Relaxed structures: amorphous In37Sn30Zn25Al8 oxide

A learned potential made each cell by melting and quenching, and DFT then relaxed it at 0 K.

A cell of the glass, with its volume free (Al3In15O61Sn12Zn10), relaxed in r2SCAN+rVV10:
101
Lattice="10.8977 0 0 0 10.8977 0 0 0 10.8977" pbc="T T T"
O 1.412 5.562 0.031
In 1.591 1.313 0.149
O 5.968 1.97 0.278
O 0.418 8.111 0.257
Zn 4.944 0.206 0.385
O 4.228 5.281 0.406
O 9.031 10.133 0.551
In 8.299 4.845 0.827
Al 0.749 4.208 1.013
O 3.205 0.269 1.134
O 2.308 3.306 1.151
Sn 1.948 7.194 1.199
O 5.605 8.171 1.323
O 0.622 0.312 1.719
In 7.459 9.132 1.67
Sn 10.502 9.34 1.713
O 10.223 4.813 1.803
O 6.258 10.788 1.801
Sn 6.798 1.749 2.192
O 9.106 7.879 2.171
In 3.842 4.162 2.263
O 8.649 2.448 2.377
O 1.381 8.629 2.579
Zn 10.219 1.336 2.706
O 2.092 5.885 2.744
O 5.733 3.326 2.772
O 7.768 5.019 2.879
In 2.457 10.513 2.92
Zn 5.167 7.735 3.153
O 4.912 5.706 3.302
O 9.605 10.447 3.307
O 0.222 2.875 3.613
Sn 9.51 4.087 3.559
O 6.838 8.618 3.687
O 3.224 2.743 3.785
Al 6.282 4.726 3.929
In 8.423 7.236 4.096
O 6.417 1.099 4.194
O 3.647 8.187 4.248
Zn 0.81 6.529 4.307
Zn 3.362 6.242 4.402
O 9.964 5.819 4.49
O 3.989 10.848 4.455
Zn 5.898 10.017 4.688
O 1.318 10.512 4.694
Sn 4.619 1.862 4.939
O 7.022 5.959 5.097
In 1.675 3.132 5.161
Sn 10.296 10.329 5.199
O 8.765 3.344 5.288
O 5.76 3.635 5.385
O 9.512 8.503 5.368
O 1.846 5.187 5.513
O 1.231 7.732 5.839
In 2.811 9.385 5.811
O 8.907 0.658 5.945
Zn 7.166 1.522 5.974
O 4.246 6.057 6.168
O 6.035 8.952 6.344
O 0.629 1.837 6.372
Zn 5.938 7.071 6.397
O 3.493 2.799 6.475
In 8.143 4.808 6.648
O 5.441 0.834 6.698
Sn 9.664 2.265 6.896
Sn 4.838 4.335 7.147
Sn 2.355 6.452 7.128
O 8.775 6.664 7.195
Sn 10.319 7.949 7.164
O 10.751 9.952 7.202
O 2.655 10.745 7.422
O 7.642 2.677 7.521
O 3.262 8.182 7.65
O 9.953 4.021 7.8
O 6.424 5.478 7.753
Zn 0.951 0.655 7.945
In 3.884 1.381 8.099
In 5.98 9.843 8.153
O 3.279 5.093 8.317
O 0.739 6.868 8.265
O 5.158 3.028 8.735
O 10.012 1.532 8.779
O 9.306 8.425 8.966
O 7.395 0.209 9.064
In 7.869 6.797 9.076
O 6.051 7.982 9.204
In 2.657 9.387 9.249
O 2.493 2.22 9.39
Sn 6.899 2.163 9.379
In 9.507 10.455 9.421
O 4.48 10.599 9.444
Al 9.847 3.529 9.521
O 0.984 10.58 9.74
O 9.435 5.384 9.981
Zn 10.808 6.676 9.991
In 2.974 4.12 10.078
O 8.282 3.183 10.336
O 0.17 3.067 10.71
Sn 5.148 6.989 10.725
O 3.266 7.898 10.728
O 6.949 6.089 10.818

A cell of the glass, with its volume free (Al3In15O61Sn12Zn10), relaxed in r2SCAN+rVV10:
101
Lattice="10.8259 0 0 0 10.8259 0 0 0 10.8259" pbc="T T T"
O 4.144 9.802 0.134
Al 0.38 9.046 0.153
O 3.557 4.742 0.271
O 1.162 2.93 0.37
O 1.369 10.535 0.376
In 5.712 0.401 0.489
O 9.571 9.596 0.518
Sn 3.191 2.833 0.685
In 9.749 5.582 0.785
Sn 2.121 6.227 0.866
Sn 7.973 8.467 0.981
O 6.951 2.361 1.254
O 1.3 8.122 1.378
O 3.994 1.187 1.536
Zn 5.473 6.335 1.502
Sn 2.917 10.251 1.676
In 8.644 0.693 1.952
O 10.658 1.381 1.984
O 6.966 10.338 2.006
O 9.345 3.904 2.066
O 0.751 5.422 2.152
O 9.147 7.145 2.239
O 6.87 5.251 2.343
O 3.633 6.351 2.347
O 6.599 7.813 2.335
Sn 0.491 3.435 2.432
O 2.602 3.341 2.545
Zn 10.783 8.045 2.889
O 4.017 9.061 2.869
Sn 7.353 3.405 3.011
O 10.045 9.883 3.111
O 1.911 0.074 3.335
Al 0.185 0.516 3.608
Zn 3.95 4.334 3.566
O 8.258 1.772 3.747
Sn 7.783 6.521 3.715
O 5.509 3.191 3.841
In 5.919 9.579 3.77
Sn 3.183 7.57 3.967
O 0.576 2.345 4.089
O 1.243 7.583 4.288
Zn 2.565 1.513 4.505
O 4.71 0.522 4.716
O 7.932 4.665 4.668
O 9.329 7.249 4.838
O 3.774 5.837 4.938
O 6.464 7.523 4.907
Zn 9.526 9.288 4.949
O 7.63 9.961 4.97
O 3.393 3.183 5.249
O 10.279 0.365 5.271
Al 5.005 2.216 5.339
O 0.844 4.858 5.303
O 4.08 8.48 5.506
In 8.265 1.026 5.789
Sn 0.173 6.728 5.907
In 0.215 2.932 6.059
O 6.6 2.4 6.16
O 1.602 1.347 6.315
Sn 2.625 4.778 6.366
In 5.114 6.765 6.406
Zn 7.312 8.608 6.409
Sn 7.579 4.094 6.624
O 10.685 8.657 6.574
In 4.251 10.318 6.583
O 9.152 2.906 6.763
O 1.93 6.62 7.048
O 4.337 1.611 7.084
O 6.963 5.921 7.069
In 0.343 10.606 7.214
O 6.097 9.909 7.309
O 4.31 4.856 7.445
O 9.966 6.007 7.542
O 9.032 0.119 7.574
O 2.51 10.075 7.713
O 1.475 3.754 7.766
O 8.022 8.165 8.138
In 2.515 1.81 8.152
O 4.532 7.598 8.224
Zn 5.488 2.324 8.41
Zn 9.889 7.886 8.357
In 2.405 8.134 8.443
O 6.775 3.808 8.609
O 0.649 1.169 8.847
Zn 0.111 4.86 8.798
In 7.559 10.241 8.77
In 7.653 6.145 9.054
In 4.312 5.606 9.337
O 0.531 8.662 9.293
O 6.555 1.163 9.567
O 3.824 2.323 9.698
O 9.079 4.505 9.842
Zn 5.04 8.341 10.015
In 7.827 2.868 10.203
O 3.127 7.196 10.24
O 0.657 5.833 10.359
O 5.93 6.397 10.39
O 6.731 9.303 10.437
O 8.75 7.107 10.52
Sn 0.165 1.25 10.738
O 9.046 1.262 10.662

A cell of the glass, with its volume free (Al3In15O61Sn12Zn10), relaxed in r2SCAN+rVV10:
101
Lattice="10.8238 0 0 0 10.8238 0 0 0 10.8238" pbc="T T T"
O 0.355 3.363 0.05
O 1.656 6.482 0.06
O 7.031 10.576 0.13
Zn 9.083 2.966 0.22
Zn 3.903 2.177 0.28
O 5.991 4.381 0.278
O 8.796 4.835 0.26
Zn 9.165 8.157 0.331
O 7.205 7.723 0.414
In 0.763 0.302 0.686
O 9.674 1.186 0.717
O 4.417 6.746 1.001
O 1.786 9.176 1.096
O 4.43 0.983 1.697
Sn 3.533 9.938 1.705
O 7.485 2.152 1.79
Zn 1.078 3.198 1.873
In 2.608 6.405 1.905
O 9.823 7.302 1.904
In 6.353 0.298 2.048
O 1.903 1.41 2.133
Sn 6.639 3.94 2.136
Sn 6.029 7.263 2.113
O 7.364 5.794 2.366
O 5.222 9.119 2.48
Sn 9.221 1.044 2.716
O 2.07 4.584 2.729
Zn 0.274 8.579 2.671
O 8.067 10.279 2.778
O 0.044 10.591 2.813
O 10.415 2.588 3.083
O 4.827 3.834 3.063
Zn 3.737 2.218 3.188
O 1.687 7.346 3.574
O 2.855 10.134 3.583
O 4.729 6.415 3.658
Sn 8.876 6.67 3.656
Al 1.444 0.487 3.781
O 10.119 5.104 3.809
O 7.182 7.867 3.802
O 7.567 3.815 3.956
O 5.397 1.353 4.2
In 1.242 5.418 4.431
O 10.053 8.187 4.417
Zn 8.432 9.389 4.427
Al 4.506 4.848 4.515
O 2.526 1.71 4.636
O 8.531 1.531 4.657
Sn 9.454 3.414 4.687
In 5.153 8.037 4.848
Sn 6.715 2.414 5.261
In 3.894 0.061 5.359
O 5.774 9.883 5.442
O 0.881 10.55 5.379
O 3.026 4.883 5.485
In 1.236 8.438 5.527
O 5.65 4.164 5.707
O 8.599 6.197 5.743
O 3.341 8.58 5.9
O 0.07 3.052 5.993
O 8.548 10.007 6.174
Zn 1.844 2.108 6.418
O 0.927 6.122 6.421
O 8.138 3.571 6.503
O 5.604 6.892 6.499
Sn 6.949 5.422 6.769
Zn 10.344 10.42 6.811
O 6.452 1.391 7.024
O 3.153 0.768 7.147
Al 2.256 5.049 7.124
Sn 6.846 10.227 7.074
O 10.817 8.46 7.273
Sn 9.907 6.656 7.491
In 9.758 2.903 7.826
O 2.041 3.453 7.789
In 4.064 7.765 7.767
O 10.209 0.896 8.227
O 8.003 6.441 8.198
O 5.175 9.702 8.191
O 3.103 5.998 8.319
O 10.334 4.826 8.4
O 6.061 4.617 8.485
O 2.546 9.053 8.662
O 7.728 9.496 8.732
In 6.276 2.604 8.784
Sn 3.523 0.001 8.945
O 8.235 2.314 9.354
O 5.432 7.205 9.374
O 4.812 1.476 9.548
Zn 1.8 2.979 9.593
O 10.144 7.198 9.591
In 8.842 0.209 9.764
In 1.1 8.313 9.881
In 7.277 5.767 10.024
Sn 6.127 9.042 10.002
O 2.189 1.02 10.111
In 4.231 5.455 10.05
In 10.73 5.373 10.477
O 10.334 9.655 10.533
O 3.158 3.851 10.74
O 4.293 9.729 10.664

A cell of the glass, with its volume free (Al4In14O61Sn12Zn10), relaxed in r2SCAN+rVV10:
101
Lattice="10.8046 0 0 0 10.8046 0 0 0 10.8046" pbc="T T T"
O 2.572 8.242 0.105
O 8.134 5.757 0.404
O 1.057 1.722 0.504
O 10.784 4.278 0.488
O 3.658 2.673 0.603
O 6.123 0.837 0.671
Zn 6.195 9.432 0.81
O 9.179 0.888 0.907
In 3.47 6.461 0.86
In 9.07 7.91 0.967
In 3.835 0.609 1.118
Al 6.492 5.201 1.093
Zn 1.736 3.516 1.26
Sn 7.527 2.081 1.391
O 5.424 6.522 1.461
Sn 0.224 0.297 1.751
O 4.49 9.529 1.771
O 6.19 3.632 1.991
Sn 9.567 5.045 2.036
O 7.352 8.613 2.123
O 3.003 4.732 2.21
O 2.016 10.337 2.211
O 10.014 6.931 2.518
Zn 4.274 3.342 2.563
O 9.888 9.637 2.571
O 2.752 7.367 2.669
O 8.788 3.274 2.752
O 7.568 5.597 2.849
Al 3.126 9.058 2.777
O 0.463 4.511 3.047
Zn 6.325 7.245 3.039
O 3.872 1.468 3.064
O 7.091 1.399 3.283
In 7.804 10.238 3.325
O 0.683 1.497 3.397
Sn 7.172 3.925 3.9
In 2.102 5.852 3.867
Zn 2.183 0.446 4.342
O 5.884 10.037 4.318
In 10.175 8.398 4.386
Sn 5.253 1.106 4.486
Sn 0.473 3.12 4.518
O 3.205 9.458 4.523
O 5.372 3.206 4.562
O 5.904 7.066 4.831
O 0.936 7.145 5.147
O 8.61 9.663 5.065
O 2.08 4.231 5.151
O 0.694 10.047 5.397
O 9.872 4.083 5.52
O 3.561 1.296 5.729
In 4.966 8.733 5.683
O 7.265 4.545 5.782
O 9.206 7.069 5.754
O 6.318 1.17 6.209
O 9.076 1.358 6.183
O 1 2.101 6.189
O 3.514 7.247 6.224
In 7.3 6.709 6.284
In 2.002 8.692 6.316
In 10.58 5.789 6.478
Sn 7.806 10.551 6.72
In 5.79 3.215 6.78
Sn 10.761 0.517 6.868
Zn 8.84 3.157 6.897
Zn 2.139 3.554 7.02
O 6.699 8.818 7.032
O 3.955 9.765 7.426
O 9.638 9.827 7.639
Sn 3.415 0.895 7.671
O 4.131 4.259 7.676
O 1.399 5.332 7.709
O 1.591 0.05 7.957
In 3.346 6.215 7.976
O 7.359 3.292 8.094
O 7.191 6.384 8.328
O 9.639 4.819 8.447
O 1.855 8.172 8.455
O 7.657 0.503 8.577
O 4.934 1.931 8.568
O 2.368 2.434 8.763
O 10.512 1.432 8.977
Zn 6.667 8.15 8.972
O 4.601 7.225 9.247
Sn 7.752 4.759 9.349
Sn 3.707 9.006 9.362
Zn 6.095 0.722 9.52
Al 1.362 0.913 9.638
In 0.502 5.413 9.619
In 9.225 10.519 9.633
Sn 4.055 3.535 9.657
O 5.548 9.623 9.798
O 3.069 0.121 9.949
Al 1.046 8.475 10.048
O 2.724 5.143 10.101
O 5.801 4.547 10.287
O 8.078 8.897 10.298
Zn 10.026 2.588 10.442
O 10.688 7.246 10.399
O 0.406 10.085 10.492
O 8.207 3.182 10.679

A cell of the glass, with its volume free (Al3In15O61Sn12Zn10), relaxed in r2SCAN+rVV10:
101
Lattice="10.8346 0 0 0 10.8346 0 0 0 10.8346" pbc="T T T"
Sn 0.991 1.995 0.052
Zn 7.252 9.012 0.107
O 8.35 10.603 0.315
Zn 7.178 1.495 0.414
O 8.426 4.26 0.602
Zn 10.204 7.322 0.57
O 2.721 1.313 0.69
O 2.979 9.505 0.658
In 4.078 7.71 0.814
In 7.239 5.902 1.049
O 5.429 1.119 1.105
O 0.146 9.047 1.18
Sn 1.552 5.281 1.306
O 0.723 3.49 1.429
O 10.736 1.199 1.825
O 2.279 7.073 1.811
Zn 9.6 10.389 1.756
In 9.578 3.074 1.977
O 3.273 4.45 1.984
O 10.599 6.045 1.961
O 6.769 9.264 2.121
O 7.869 1.841 2.175
In 3.691 2.207 2.267
O 6.271 4.767 2.459
O 4.836 7.155 2.663
O 8.034 7.001 2.804
In 6.405 0.289 2.899
In 1.221 8.469 2.949
Zn 6.979 3.227 3.385
Sn 4.553 5.231 3.415
O 2.222 10.2 3.443
O 4.447 0.607 3.561
Sn 6.45 7.91 3.607
O 10.289 10.072 3.648
Sn 0.756 0.77 3.707
O 2.044 2.247 3.723
O 8.925 3.957 3.727
O 4.798 3.231 3.797
In 9.556 6.05 3.842
Al 3.8 9.996 4.429
O 0.124 7.587 4.5
O 6.834 1.548 4.559
O 5.579 9.329 4.675
Zn 2.016 3.731 4.914
O 0.385 4.851 4.943
O 5.845 6.361 4.922
O 10.149 1.74 4.963
O 3.181 5.39 4.977
O 3.063 8.477 5.164
In 4.692 1.875 5.401
O 8.135 9.722 5.437
Sn 9.68 3.734 5.73
In 10.182 9.319 5.738
O 8.644 5.499 5.816
Sn 8.229 0.955 5.883
Zn 4.194 7.081 5.874
O 3.829 0.065 6.025
In 0.975 6.525 6.136
O 1.121 10.484 6.149
O 2.872 2.686 6.45
O 5.428 3.49 6.569
O 8.182 2.827 6.692
In 6.701 5.252 6.664
Zn 0.47 1.363 6.845
In 6.637 9.328 6.929
Zn 3.558 4.435 7.036
O 10.107 7.668 7
Sn 2.787 9.505 7.019
O 6.676 0.562 7.139
O 9.651 0.336 7.231
O 0.115 3.208 7.229
O 4.669 5.935 7.476
O 1.991 7.749 7.496
O 4.731 8.659 7.465
O 1.699 5.296 7.759
O 7.018 7.138 7.792
In 6.281 2.39 8.148
Zn 3.014 1.719 8.171
Sn 8.94 7.331 8.562
O 8.16 9.231 8.645
O 6.917 4.4 8.686
O 9.714 5.423 8.693
Al 0.742 4.074 8.754
Sn 5.168 7.272 8.929
O 2.581 10.386 8.851
O 4.684 1.473 9.035
Al 1.782 6.679 9.006
In 9.08 0.19 9.207
O 1.936 2.811 9.279
O 7.873 1.96 9.528
Sn 8.645 3.914 9.492
O 3.28 7.242 9.736
O 0.441 7.823 9.669
O 10.384 3.045 9.82
O 0.229 0.288 10.004
O 1.283 5.341 10.166
O 5.438 9.025 10.229
Sn 1.357 9.494 10.351
In 4.274 0.058 10.489
O 8.423 7.315 10.619
O 5.614 6.423 10.72

A cell of the glass, with its volume free (Al3In15O61Sn12Zn10), relaxed in r2SCAN+rVV10:
101
Lattice="10.854 0 0 0 10.854 0 0 0 10.854" pbc="T T T"
O 5.926 5.481 0.125
In 5.684 1.91 0.219
O 0.835 7.007 0.157
O 1.686 2.942 0.282
Sn 7.932 4.772 0.329
O 3.967 9.496 0.365
O 6.907 0.152 0.536
In 10.589 2.118 0.467
O 1.003 0.309 0.587
O 9.892 4.133 0.847
Zn 4.11 5.401 0.877
O 7.116 3.098 1.099
O 6.151 8.075 1.492
In 10.335 9.819 1.516
In 2.603 1.332 1.587
O 3.21 7.224 1.598
O 4.527 2.074 1.986
O 9.694 1.027 2.069
O 10.049 6.912 2.181
Sn 4.417 8.877 2.229
O 7.774 5.343 2.306
Sn 1.202 7.124 2.294
O 1.275 5.075 2.397
O 1.2 9.128 2.375
In 7.603 0.282 2.618
O 4.166 4.618 2.586
O 8.685 9.371 2.719
In 6.15 3.948 2.838
O 1.313 2.391 2.963
In 9.885 4.961 3.046
In 8.082 7.4 2.999
O 3.165 10.715 3.063
O 5.799 10.198 3.364
O 6.677 1.96 3.621
Sn 2.552 3.955 3.605
In 4.728 1.136 3.854
Sn 10.589 1.483 3.915
O 9.672 3.231 4.13
O 3.866 8.497 4.155
O 6.476 7.35 4.33
O 1.425 7.444 4.317
Sn 1.994 9.445 4.31
O 9.066 6.191 4.568
O 8.819 0.77 4.709
O 3.494 2.552 4.7
O 0.681 0.015 4.783
O 6.725 4.358 4.839
Zn 5.698 9.003 4.934
O 1.458 4.698 5.147
In 7.902 2.665 5.21
O 4.178 5.342 5.196
Zn 2.651 6.476 5.396
Sn 6.013 6 5.741
O 9.964 8.597 5.824
Zn 8.924 10.199 5.946
Zn 4.265 3.564 6.171
Sn 9.434 6.747 6.411
O 2.256 9.294 6.37
O 6.962 9.891 6.47
O 5.585 2.134 6.602
O 5.215 7.902 6.681
O 9.907 4.874 6.909
O 10.765 2.482 6.972
Sn 0.982 4.192 7.011
O 7.525 6.936 7.013
O 8.179 2.773 7.212
Zn 5.682 0.374 7.336
O 2.702 6.596 7.358
In 0.444 8.995 7.446
O 5.601 4.882 7.463
Al 6.736 8.446 7.47
O 2.848 3.751 7.599
Sn 3.543 8.397 7.716
O 9.92 10.597 7.753
Al 10.848 1.194 8.134
Sn 6.482 3.153 8.21
Al 9.463 3.565 8.22
O 10.317 7.326 8.178
O 4.392 10.142 8.325
Zn 3.972 5.465 8.488
O 1.642 1.047 8.636
O 6.671 1.087 8.962
O 0.249 4.119 8.979
O 1.97 8.717 9.046
O 6.892 8.911 9.188
O 8.057 4.073 9.288
O 9.712 1.775 9.441
In 2.889 2.716 9.396
O 4.548 7.363 9.375
O 4.999 3.233 9.545
In 8.346 10.832 9.619
In 2.397 10.482 9.97
Zn 9.947 7.559 10.076
Zn 5.41 10.186 10.08
O 2.942 5.237 10.192
O 3.734 1.125 10.504
Zn 2.75 7.402 10.453
Sn 6.33 7.368 10.489
O 9.657 9.48 10.461
O 8.253 6.702 10.552
In 0.916 4.915 10.826
